Relaxed structures from a DFT study of interstitial Be in Si (Fd-3m)

They can include metastable forms and reference structures, such as a clean host or a free molecule. Learned potentials proposed many of the starting structures, and made any amorphous part.

A periodic cell (BeSi256, charge +1, net moment 1 μB), relaxed in DD-r2SCAN (8.5% exact exchange):
257
Lattice="-10.8755 10.8755 10.8755 10.8755 -10.8755 10.8755 10.8755 10.8755 -10.8755" pbc="T T T"
Si 9.517 9.511 -9.51
Si 10.875 8.154 -8.153
Si 8.163 10.865 -8.143
Si 9.51 6.798 -6.798
Si 6.794 9.511 -6.791
Si 5.439 5.436 -5.436
Si 10.867 5.44 -5.44
Si 8.154 8.155 -5.434
Si 4.081 4.077 -4.076
Si 9.512 4.08 -4.079
Si 14.917 4.102 -4.102
Si 6.796 6.796 -4.076
Si 12.221 6.808 -4.085
Si 9.511 9.518 -4.077
Si 6.794 12.234 -4.077
Si 4.078 14.952 -4.078
Si 5.439 2.718 -2.717
Si 10.87 2.72 -2.72
Si 16.256 2.739 -2.738
Si 2.721 5.435 -2.719
Si 8.155 5.439 -2.716
Si 13.571 5.45 -2.723
Si 5.437 8.157 -2.719
Si 10.868 8.162 -2.716
Si 8.153 10.877 -2.718
Si 5.436 13.592 -2.719
Si 2.72 16.31 -2.72
Si 4.084 1.357 -1.356
Si 9.513 1.361 -1.361
Si 6.796 4.08 -1.358
Si 12.23 4.078 -1.362
Si 4.078 6.799 -1.359
Si 9.514 6.799 -1.357
Si 6.796 9.516 -1.359
Si 4.076 12.232 -1.359
Si 14.966 1.335 -1.334
Si 1.381 4.073 -1.347
Si 0.009 -0.01 0.01
Si 5.441 -0.001 0.001
Si 10.875 0.004 -0.003
Si 16.333 -0.017 0.018
Si 2.731 2.712 0.011
Si 8.156 2.721 -0.001
Si 13.597 2.723 -0.005
Si 0.016 5.417 0.018
Si 5.437 5.44 0.002
Si 10.873 5.438 0.002
Si 2.718 8.155 0
Si 8.155 8.16 0.004
Si 5.437 10.874 0
Si 2.713 13.592 -0.006
Si 0 16.308 0.001
Si 4.066 14.961 1.347
Si 4.076 -1.357 1.357
Si 9.514 -1.355 1.355
Si 14.952 -1.366 1.366
Si 17.676 1.347 1.382
Si 1.363 1.357 1.365
Si 6.797 1.363 1.358
Si 12.238 1.358 1.356
Si -1.349 4.073 1.382
Si 4.083 4.08 1.365
Si 9.515 4.078 1.36
Si 14.958 4.074 1.356
Si 1.364 6.798 1.366
Si 6.797 6.801 1.363
Si 12.234 6.797 1.359
Si 4.077 9.517 1.36
Si 9.517 9.52 1.364
Si 1.354 12.236 1.355
Si 6.796 12.238 1.356
Si 1.355 17.674 1.357
Si 5.434 -2.714 2.714
Si 10.875 -2.713 2.713
Si 16.313 -2.723 2.724
Si 2.721 -0.001 2.722
Si 8.157 0.006 2.714
Si 13.594 0 2.719
Si 0.01 2.712 2.732
Si 5.44 2.72 2.721
Si 10.878 2.72 2.716
Si 16.315 2.719 2.723
Si -2.72 5.435 2.723
Si 2.722 5.437 2.724
Si 8.155 5.438 2.719
Si 13.597 5.439 2.716
Si -0.001 8.156 2.719
Si 5.435 8.16 2.723
Si 10.874 8.157 2.72
Si 2.711 10.874 2.713
Si 8.152 10.881 2.724
Si -0.007 13.592 2.714
Si 5.424 13.599 2.697
Si -2.721 16.31 2.721
Si 2.712 16.316 2.714
Si 4.067 -4.068 4.069
Si 9.494 -4.061 4.061
Si 14.952 -4.082 4.082
Si 1.355 -1.357 4.078
Si 12.233 -1.359 4.079
Si 6.789 -1.347 4.068
Si -1.358 1.357 4.086
Si 4.076 1.364 4.078
Si 9.517 1.36 4.077
Si 14.951 1.359 4.08
Si -4.078 4.077 4.083
Si 1.363 4.08 4.085
Si 6.798 4.078 4.08
Si 12.237 4.078 4.075
Si -1.361 6.799 4.08
Si 4.081 6.798 4.082
Si 9.515 6.796 4.077
Si 1.358 9.517 4.079
Si 6.8 9.52 4.085
Si -1.361 12.232 4.077
Si 4.06 12.255 4.061
Si -4.08 14.952 4.08
Si 1.345 14.961 4.068
Si 5.427 -5.429 5.429
Si 10.861 -5.413 5.413
Si 2.712 -2.714 5.436
Si 8.151 -2.697 5.426
Si 13.589 -2.723 5.437
Si 0 -0.001 5.443
Si 5.434 0.007 5.436
Si 10.876 0.001 5.438
Si 16.31 -0.002 5.439
Si -2.719 2.718 5.441
Si 2.72 2.72 5.442
Si 8.158 2.719 5.437
Si 13.593 2.719 5.438
Si -5.437 5.436 5.44
Si 0 5.44 5.439
Si 5.438 5.436 5.44
Si 10.876 5.437 5.436
Si -2.72 8.157 5.438
Si 2.721 8.16 5.437
Si 8.155 8.153 5.441
Si -0.002 10.874 5.438
Si 5.412 10.889 5.413
Si -2.721 13.592 5.437
Si 2.695 13.599 5.426
Si 9.571 -6.817 6.817
Si 12.23 -4.084 6.802
Si 6.772 -4.042 6.774
Si 9.512 -1.356 6.798
Si 14.949 -1.363 6.798
Si 4.066 -1.347 6.791
Si 1.356 1.363 6.799
Si 6.795 1.362 6.796
Si 12.234 1.36 6.798
Si -1.36 4.08 6.798
Si 4.078 4.078 6.8
Si 9.516 4.078 6.796
Si -4.077 6.796 6.798
Si 1.361 6.801 6.798
Si 6.797 6.793 6.799
Si 12.239 6.791 6.796
Si -6.792 9.511 6.796
Si -1.361 9.516 6.798
Si 4.083 9.52 6.802
Si 9.527 9.494 6.803
Si -4.079 12.234 6.796
Si 1.354 12.238 6.798
Si 6.816 12.179 6.817
Be 7.476 -7.477 7.478
Si 8.136 -5.382 8.137
Si 10.91 -8.181 8.181
Si 5.424 -2.697 8.152
Si 10.869 -2.723 8.153
Si 2.713 0.006 8.159
Si 8.154 0.004 8.156
Si 13.59 -0.003 8.156
Si -0.002 2.721 8.157
Si 5.436 2.719 8.159
Si 10.873 2.719 8.155
Si -2.718 5.439 8.157
Si 2.718 5.438 8.157
Si 8.157 5.435 8.158
Si 10.885 8.144 8.164
Si -5.435 8.155 8.156
Si 0.002 8.16 8.156
Si 5.439 8.153 8.157
Si 8.179 10.84 8.181
Si -8.145 10.865 8.164
Si -2.72 10.877 8.155
Si 2.722 10.881 8.153
Si 9.524 -9.525 9.526
Si 4.06 -4.061 9.496
Si 9.54 -4.092 9.541
Si 1.354 -1.355 9.516
Si 6.796 -1.356 9.514
Si 12.23 -1.363 9.518
Si -1.362 1.361 9.515
Si 4.076 1.36 9.519
Si 9.513 1.361 9.515
Si -4.081 4.08 9.514
Si 1.358 4.078 9.516
Si 6.794 4.078 9.518
Si 12.232 4.077 9.513
Si -6.799 6.798 9.512
Si -1.358 6.799 9.516
Si 4.076 6.796 9.517
Si 9.517 6.79 9.519
Si -9.512 9.511 9.519
Si -4.078 9.518 9.513
Si 1.362 9.52 9.518
Si 6.801 9.494 9.529
Si 6.816 -6.817 9.572
Si 8.179 -8.181 10.912
Si 5.412 -5.413 10.863
Si 2.711 -2.713 10.877
Si 8.152 -2.723 10.87
Si -0.005 0.004 10.877
Si 5.437 0.001 10.877
Si 10.871 -0.001 10.872
Si -2.722 2.72 10.872
Si 2.715 2.72 10.879
Si 8.153 2.719 10.875
Si -5.441 5.44 10.869
Si 0 5.438 10.875
Si 5.434 5.437 10.877
Si 8.163 8.144 10.887
Si -8.155 8.154 10.877
Si -2.718 8.162 10.87
Si 2.719 8.156 10.876
Si 6.8 -4.084 12.231
Si 4.077 -1.359 12.234
Si 9.517 -1.363 12.232
Si 1.355 1.358 12.239
Si 6.796 1.36 12.236
Si -1.363 4.078 12.232
Si 4.074 4.078 12.239
Si 9.511 4.077 12.234
Si -4.087 6.808 12.222
Si 1.357 6.797 12.235
Si 6.794 6.791 12.24
Si 5.435 -2.723 13.591
Si 2.718 0 13.596
Si 8.155 -0.003 13.592
Si -0.007 2.723 13.599
Si 5.437 2.719 13.595
Si -2.725 5.45 13.572
Si 2.714 5.439 13.599
Si -4.104 4.102 14.918
Si 4.081 -4.082 14.954
Si 1.365 -1.366 14.953
Si 6.797 -1.363 14.951
Si -1.336 1.335 14.968
Si 4.078 1.359 14.953
Si 1.354 4.074 14.96
Si 2.722 -2.723 16.314
Si 0.016 -0.017 16.334
Si 5.437 -0.001 16.311
Si -2.74 2.739 16.258
Si 2.721 2.719 16.317
Si 1.381 1.347 17.678

A periodic cell (BeSi256, charge +2), relaxed in r2SCAN:
257
Lattice="-10.8885 10.8885 10.8885 10.8885 -10.8885 10.8885 10.8885 10.8885 -10.8885" pbc="T T T"
Si 9.516 9.517 -9.517
Si 10.893 8.162 -8.162
Si 8.168 10.891 -8.159
Si 9.524 6.805 -6.805
Si 6.801 9.527 -6.803
Si 5.447 5.445 -5.444
Si 10.885 5.444 -5.444
Si 8.166 8.168 -5.444
Si 5.444 10.889 -5.442
Si 4.089 4.082 -4.082
Si 9.524 4.084 -4.084
Si 14.967 4.098 -4.097
Si 6.805 6.806 -4.083
Si 12.247 6.805 -4.086
Si 4.082 9.527 -4.08
Si 9.527 9.526 -4.082
Si 6.804 12.249 -4.08
Si 4.082 14.972 -4.082
Si 5.449 2.722 -2.722
Si 10.882 2.722 -2.722
Si 16.314 2.722 -2.722
Si 2.728 5.442 -2.724
Si 8.166 5.446 -2.722
Si 13.603 5.442 -2.72
Si 5.444 8.165 -2.723
Si 10.888 8.165 -2.721
Si 8.166 10.887 -2.722
Si 5.442 13.611 -2.722
Si 2.72 16.333 -2.721
Si 4.089 1.362 -1.362
Si 9.524 1.36 -1.36
Si 6.807 4.084 -1.36
Si 12.242 4.082 -1.362
Si 4.085 6.805 -1.357
Si 9.526 6.806 -1.361
Si 1.36 9.53 -1.357
Si 6.804 9.526 -1.361
Si 4.081 12.249 -1.361
Si 1.361 14.971 -1.361
Si 14.967 1.347 -1.346
Si 1.365 4.098 -1.346
Si 0.037 -0.038 0.038
Si 5.447 0 0.001
Si 10.885 0 0
Si 16.321 -0.011 0.011
Si 2.728 2.72 -0.002
Si 8.166 2.722 0.002
Si 13.603 2.724 -0.002
Si 5.446 5.444 0
Si 10.884 5.445 0.001
Si 0.01 5.455 0.011
Si 2.724 8.169 -0.001
Si 8.165 8.168 0
Si -0.001 10.891 0
Si 5.443 10.888 -0.003
Si 2.723 13.61 0
Si 0 16.329 0.001
Si 4.084 -1.359 1.359
Si 9.524 -1.361 1.361
Si 14.961 -1.371 1.372
Si 17.679 1.347 1.366
Si 1.371 1.372 1.372
Si 6.805 1.361 1.362
Si 12.247 1.358 1.362
Si -1.347 4.098 1.366
Si 4.085 4.086 1.362
Si 9.526 4.083 1.362
Si 14.961 4.072 1.372
Si 1.371 6.816 1.372
Si 6.807 6.805 1.361
Si 12.247 6.803 1.359
Si -1.359 9.53 1.362
Si 4.085 9.53 1.36
Si 9.53 9.527 1.359
Si 1.36 12.252 1.361
Si 6.806 12.251 1.354
Si -1.362 14.971 1.362
Si 4.082 14.975 1.359
Si 1.358 17.692 1.359
Si 5.445 -2.72 2.72
Si 10.892 -2.718 2.718
Si 16.333 -2.724 2.725
Si 2.725 -0.005 2.727
Si 8.166 0 2.724
Si 13.608 0.001 2.725
Si -0.003 2.72 2.729
Si 5.444 2.721 2.721
Si 10.888 2.723 2.721
Si 16.334 2.724 2.729
Si -2.725 5.442 2.729
Si 2.724 5.443 2.725
Si 8.165 5.444 2.724
Si 13.606 5.449 2.727
Si -0.002 8.169 2.725
Si 5.439 8.162 2.718
Si 10.886 8.164 2.72
Si 2.717 10.884 2.718
Si 8.163 10.891 2.716
Si -0.001 13.61 2.724
Si 5.446 13.608 2.716
Si -2.722 16.333 2.721
Si 2.719 16.331 2.72
Si 4.072 -4.073 4.073
Si 9.516 -4.073 4.073
Si 14.973 -4.085 4.086
Si 1.358 -1.359 4.085
Si 6.801 -1.359 4.083
Si 12.247 -1.359 4.086
Si -1.363 1.362 4.091
Si 4.082 1.364 4.084
Si 9.527 1.362 4.083
Si 14.971 1.358 4.086
Si -4.083 4.082 4.091
Si 1.36 4.087 4.086
Si 6.804 4.083 4.083
Si 12.249 4.08 4.084
Si -1.359 6.805 4.086
Si 4.085 6.804 4.086
Si 9.53 6.803 4.083
Si -4.081 9.527 4.084
Si 1.359 9.53 4.086
Si 6.816 9.517 4.073
Si -1.362 12.249 4.083
Si 4.072 12.261 4.073
Si -4.083 14.972 4.083
Si 1.358 14.975 4.083
Si 5.432 -5.433 5.433
Si 10.925 -5.407 5.407
Si 2.719 -2.72 5.446
Si 8.168 -2.716 5.447
Si 13.614 -2.718 5.44
Si 0 0 5.448
Si 5.444 0.002 5.445
Si 10.888 0.003 5.444
Si 2.72 2.721 5.445
Si 8.166 2.722 5.443
Si 13.611 2.723 5.445
Si -5.445 5.445 5.448
Si -0.001 5.444 5.447
Si 5.443 5.441 5.444
Si 10.888 5.442 5.445
Si -2.724 8.165 5.445
Si 2.717 8.162 5.44
Si 8.163 8.16 5.447
Si -5.443 10.889 5.445
Si -0.004 10.888 5.444
Si 5.406 10.851 5.407
Si -2.723 13.611 5.443
Si 2.715 13.608 5.447
Si -2.723 2.722 5.451
Si 9.553 -6.779 6.779
Si 6.79 -4.079 6.791
Si 12.259 -4.073 6.817
Si 4.082 -1.359 6.802
Si 9.525 -1.354 6.807
Si 1.361 1.361 6.806
Si 6.804 1.364 6.805
Si 12.25 1.362 6.806
Si -1.361 4.084 6.808
Si 4.082 4.083 6.806
Si 9.528 4.08 6.805
Si -4.084 6.806 6.806
Si 1.36 6.805 6.808
Si 6.806 6.798 6.807
Si 12.249 6.803 6.802
Si -6.804 9.527 6.802
Si -1.362 9.526 6.806
Si 4.072 9.517 6.817
Si 9.541 9.523 6.791
Si -4.081 12.249 6.805
Si 6.778 12.223 6.779
Si 1.353 12.251 6.807
Be 8.165 -8.166 8.168
Si 10.905 -8.166 8.167
Si 8.166 -5.427 8.167
Si 5.446 -2.716 8.169
Si 10.886 -2.716 8.164
Si 2.723 0 8.168
Si 8.166 0.006 8.167
Si 13.609 0 8.166
Si 0.001 2.722 8.167
Si 5.442 2.722 8.167
Si 10.889 2.722 8.167
Si -2.723 5.446 8.167
Si 2.723 5.444 8.166
Si 8.166 5.438 8.167
Si -5.445 8.168 8.168
Si -0.001 8.168 8.166
Si 5.446 8.16 8.164
Si 10.886 8.16 8.169
Si -8.161 10.891 8.169
Si -2.723 10.887 8.167
Si 2.715 10.891 8.164
Si 8.166 10.871 8.167
Si 4.072 -4.073 9.517
Si 9.541 -4.079 9.542
Si 1.36 -1.361 9.525
Si 6.806 -1.354 9.527
Si -1.361 1.36 9.525
Si 4.081 1.362 9.528
Si 9.528 1.364 9.529
Si -4.085 4.084 9.525
Si 1.361 4.083 9.527
Si 6.804 4.08 9.529
Si -6.806 6.805 9.525
Si -1.362 6.806 9.527
Si 4.082 6.803 9.531
Si 9.525 6.798 9.527
Si -9.518 9.517 9.517
Si -4.083 9.526 9.528
Si 1.358 9.527 9.531
Si 6.79 9.523 9.542
Si 9.554 -9.554 9.554
Si 6.778 -6.778 9.555
Si 8.166 -8.166 10.906
Si 5.406 -5.407 10.927
Si 2.717 -2.718 10.894
Si 8.163 -2.716 10.887
Si -0.001 0 10.886
Si 5.443 0.003 10.889
Si -2.723 2.722 10.883
Si 2.72 2.723 10.889
Si 8.166 2.722 10.89
Si -5.445 5.444 10.886
Si 0 5.445 10.886
Si 5.443 5.442 10.889
Si -8.163 8.162 10.894
Si -2.722 8.165 10.889
Si 2.719 8.164 10.887
Si 8.168 8.16 10.887
Si 4.085 -1.359 12.248
Si 1.36 1.358 12.248
Si -1.363 4.082 12.243
Si 4.082 4.08 12.25
Si -4.087 6.805 12.248
Si 1.358 6.803 12.248
Si 6.816 -4.073 12.26
Si 6.804 1.362 12.251
Si 6.801 6.803 12.25
Si 5.439 -2.718 13.615
Si 2.724 0.001 13.609
Si 8.165 0 13.61
Si -0.003 2.724 13.604
Si 5.443 2.723 13.612
Si -2.721 5.442 13.604
Si 2.725 5.449 13.607
Si 4.085 -4.085 14.974
Si 1.371 -1.371 14.962
Si -1.347 1.347 14.968
Si 4.085 1.358 14.972
Si -4.098 4.098 14.968
Si 1.37 4.072 14.962
Si 2.724 -2.724 16.335
Si 0.01 -0.011 16.322
Si -2.723 2.722 16.316
Si 2.728 2.724 16.335
Si 1.365 1.347 17.68

A periodic cell (BeSi256, charge +1, net moment 1 μB), relaxed in r2SCAN:
257
Lattice="-10.8885 10.8885 10.8885 10.8885 -10.8885 10.8885 10.8885 10.8885 -10.8885" pbc="T T T"
Si 9.529 9.522 -9.522
Si 10.888 8.164 -8.163
Si 8.172 10.878 -8.153
Si 9.521 6.806 -6.806
Si 6.802 9.522 -6.799
Si 5.445 5.443 -5.442
Si 10.88 5.447 -5.446
Si 8.164 8.164 -5.44
Si 4.086 4.082 -4.081
Si 9.523 4.084 -4.084
Si 14.935 4.107 -4.107
Si 6.804 6.804 -4.08
Si 12.236 6.816 -4.09
Si 9.523 9.529 -4.082
Si 6.802 12.249 -4.082
Si 4.083 14.969 -4.083
Si 5.446 2.721 -2.72
Si 10.883 2.724 -2.723
Si 16.276 2.742 -2.741
Si 2.725 5.441 -2.722
Si 8.165 5.445 -2.72
Si 13.587 5.456 -2.726
Si 5.443 8.166 -2.722
Si 10.881 8.171 -2.72
Si 8.163 10.89 -2.722
Si 5.442 13.608 -2.722
Si 2.723 16.329 -2.723
Si 4.089 1.359 -1.358
Si 9.524 1.363 -1.362
Si 6.805 4.085 -1.36
Si 12.244 4.083 -1.363
Si 4.083 6.807 -1.361
Si 9.526 6.807 -1.358
Si 6.804 9.527 -1.361
Si 4.08 12.247 -1.361
Si 14.983 1.336 -1.336
Si 1.382 4.078 -1.349
Si 0.009 -0.01 0.011
Si 5.448 -0.001 0.001
Si 10.888 0.004 -0.003
Si 16.352 -0.017 0.018
Si 2.734 2.715 0.011
Si 8.165 2.724 -0.001
Si 13.613 2.726 -0.005
Si 0.016 5.424 0.018
Si 5.443 5.447 0.002
Si 10.886 5.444 0.002
Si 2.721 8.165 0
Si 8.164 8.169 0.004
Si 5.443 10.887 0
Si 2.716 13.609 -0.006
Si 0 16.328 0.001
Si 4.071 14.979 1.349
Si 4.081 -1.358 1.359
Si 9.526 -1.357 1.357
Si 14.97 -1.367 1.368
Si 17.697 1.349 1.384
Si 1.365 1.358 1.367
Si 6.805 1.365 1.36
Si 12.252 1.359 1.358
Si -1.35 4.078 1.384
Si 4.088 4.085 1.366
Si 9.526 4.083 1.362
Si 14.976 4.079 1.358
Si 1.366 6.806 1.368
Si 6.805 6.809 1.365
Si 12.248 6.805 1.36
Si 4.082 9.528 1.361
Si 9.528 9.531 1.365
Si 1.355 12.25 1.357
Si 6.804 12.252 1.358
Si 1.357 17.695 1.359
Si 5.44 -2.717 2.717
Si 10.888 -2.716 2.716
Si 16.332 -2.727 2.727
Si 2.724 -0.001 2.725
Si 8.167 0.006 2.718
Si 13.611 0 2.723
Si 0.009 2.715 2.735
Si 5.447 2.723 2.724
Si 10.891 2.723 2.719
Si 16.334 2.722 2.727
Si -2.724 5.441 2.726
Si 2.725 5.444 2.727
Si 8.165 5.444 2.723
Si 13.613 5.446 2.719
Si -0.001 8.165 2.723
Si 5.441 8.17 2.726
Si 10.887 8.166 2.724
Si 2.714 10.887 2.716
Si 8.161 10.894 2.727
Si -0.007 13.609 2.718
Si 5.431 13.615 2.7
Si -2.725 16.329 2.724
Si 2.716 16.335 2.717
Si 4.072 -4.073 4.073
Si 9.506 -4.066 4.066
Si 14.97 -4.087 4.087
Si 1.357 -1.358 4.083
Si 12.247 -1.361 4.084
Si 6.797 -1.348 4.073
Si -1.36 1.359 4.091
Si 4.081 1.366 4.083
Si 9.529 1.361 4.082
Si 14.969 1.361 4.084
Si -4.083 4.082 4.088
Si 1.365 4.085 4.09
Si 6.806 4.083 4.085
Si 12.251 4.083 4.08
Si -1.362 6.807 4.084
Si 4.086 6.806 4.087
Si 9.526 6.804 4.082
Si 1.36 9.529 4.084
Si 6.808 9.531 4.089
Si -1.363 12.247 4.082
Si 4.065 12.27 4.066
Si -4.084 14.969 4.085
Si 1.347 14.979 4.073
Si 5.433 -5.435 5.435
Si 10.875 -5.419 5.42
Si 2.716 -2.717 5.442
Si 8.161 -2.7 5.433
Si 13.606 -2.726 5.443
Si 0 -0.001 5.45
Si 5.441 0.007 5.442
Si 10.889 0.001 5.445
Si 16.329 -0.002 5.445
Si -2.722 2.721 5.447
Si 2.723 2.723 5.448
Si 8.167 2.723 5.444
Si 13.609 2.722 5.445
Si -5.444 5.443 5.447
Si 0 5.447 5.445
Si 5.445 5.442 5.446
Si 10.889 5.444 5.442
Si -2.724 8.166 5.445
Si 2.725 8.17 5.443
Si 8.165 8.162 5.448
Si -0.002 10.887 5.445
Si 5.418 10.901 5.42
Si -2.724 13.609 5.444
Si 2.699 13.615 5.433
Si 9.582 -6.825 6.825
Si 12.244 -4.089 6.81
Si 6.78 -4.048 6.782
Si 9.523 -1.357 6.806
Si 14.967 -1.364 6.806
Si 4.071 -1.348 6.799
Si 1.358 1.365 6.807
Si 6.803 1.364 6.804
Si 12.248 1.361 6.806
Si -1.361 4.085 6.806
Si 4.083 4.083 6.808
Si 9.527 4.083 6.804
Si -4.082 6.804 6.806
Si 1.363 6.809 6.806
Si 6.805 6.801 6.807
Si 12.253 6.799 6.804
Si -6.8 9.522 6.804
Si -1.362 9.527 6.806
Si 4.088 9.531 6.81
Si 9.538 9.505 6.811
Si -4.084 12.249 6.804
Si 6.824 12.194 6.825
Si 1.356 12.252 6.806
Be 7.485 -7.486 7.487
Si 8.146 -5.389 8.147
Si 10.923 -8.19 8.191
Si 5.431 -2.7 8.162
Si 10.882 -2.726 8.163
Si 2.716 0.006 8.169
Si 8.164 0.004 8.165
Si 13.606 -0.003 8.166
Si -0.002 2.724 8.167
Si 5.442 2.723 8.169
Si 10.886 2.722 8.165
Si -2.721 5.445 8.166
Si 2.721 5.444 8.167
Si 8.166 5.441 8.168
Si -5.442 8.164 8.166
Si 0.002 8.169 8.166
Si 5.446 8.162 8.167
Si 10.898 8.154 8.174
Si -8.155 10.878 8.174
Si -2.723 10.89 8.165
Si 2.725 10.894 8.163
Si 8.189 10.853 8.191
Si 9.536 -9.537 9.537
Si 4.065 -4.066 9.508
Si 1.355 -1.357 9.527
Si 6.804 -1.357 9.525
Si 12.245 -1.365 9.53
Si -1.364 1.363 9.526
Si 4.081 1.361 9.53
Si 9.525 1.363 9.526
Si -4.086 4.084 9.525
Si 1.36 4.083 9.528
Si 6.802 4.083 9.529
Si 12.247 4.082 9.524
Si -6.807 6.806 9.523
Si -1.36 6.807 9.527
Si 4.081 6.804 9.528
Si 9.529 6.798 9.53
Si -9.523 9.522 9.53
Si -4.083 9.529 9.524
Si 1.364 9.531 9.53
Si 6.809 9.505 9.54
Si 6.823 -6.825 9.583
Si 9.551 -4.096 9.553
Si 8.189 -8.19 10.925
Si 5.418 -5.419 10.876
Si 2.714 -2.716 10.89
Si 8.161 -2.726 10.883
Si -0.005 0.004 10.889
Si 5.443 0.001 10.89
Si 10.884 0 10.885
Si -2.725 2.724 10.885
Si 2.718 2.723 10.892
Si 8.163 2.722 10.888
Si -5.448 5.447 10.882
Si 0 5.444 10.888
Si 5.441 5.444 10.89
Si -8.165 8.164 10.89
Si -2.721 8.171 10.883
Si 2.722 8.166 10.889
Si 8.172 8.154 10.9
Si 6.808 -4.089 12.246
Si 4.082 -1.361 12.249
Si 9.528 -1.365 12.246
Si -1.365 4.083 12.246
Si 9.523 4.082 12.248
Si -4.091 6.816 12.237
Si 1.359 6.805 12.25
Si 1.356 1.359 12.254
Si 6.804 1.361 12.25
Si 4.079 4.082 12.253
Si 6.802 6.799 12.255
Si 5.441 -2.726 13.607
Si 2.721 0 13.612
Si 8.164 -0.003 13.608
Si -0.007 2.726 13.615
Si 5.443 2.722 13.611
Si 2.717 5.446 13.615
Si -2.728 5.456 13.589
Si -4.108 4.107 14.937
Si 4.086 -4.087 14.972
Si 1.366 -1.367 14.971
Si 6.805 -1.364 14.969
Si -1.337 1.336 14.985
Si 4.083 1.361 14.971
Si 1.356 4.079 14.978
Si 2.725 -2.727 16.334
Si 5.443 -0.002 16.331
Si -2.743 2.742 16.278
Si 2.725 2.722 16.336
Si 0.016 -0.017 16.354
Si 1.382 1.349 17.699
